Relaxed crystal structures

LiMg6GaTe8 (F-43m), relaxed in r2SCAN+rVV10:
{"group": "F-43m", "cell": {"a": 12.752}, "sites": [["Ga", "4a", 0, 0, 0], ["Li", "4b", 0.5, 0.5, 0.5], ["Mg", "24g", -0.0113, 0.25, 0.25], ["Te", "16e", 0.1212, 0.1212, 0.1212], ["Te", "16e", 0.6207, 0.6207, 0.6207]]}

CaGaAlTe4 (I-4), relaxed in r2SCAN+rVV10:
{"group": "I-4", "cell": {"a": 7.113, "c": 9.194}, "sites": [["Ca", "2a", 0, 0, 0], ["Al", "2b", 0, 0, 0.5], ["Ga", "2c", 0, 0.5, 0.25], ["Te", "8g", 0.2757, 0.288, 0.1525]]}

LiMg2GaTe4 (Pc), relaxed in r2SCAN+rVV10:
{"group": "Pn", "cell": {"a": 8.882, "b": 7.751, "c": 7.309, "beta": 90.19}, "sites": [["Ga", "2a", 0, 0.1687, 0.5], ["Mg", "2a", -0.0005, 0.8446, -0.0037], ["Li", "2a", 0.2536, 0.3315, 0.0023], ["Mg", "2a", 0.7473, 0.3274, 0], ["Te", "2a", -0.005, 0.8511, 0.3794], ["Te", "2a", 1.0053, 0.1784, 0.8591], ["Te", "2a", 0.2394, 0.3307, 0.3766], ["Te", "2a", 0.7594, 0.3325, 0.3824]]}
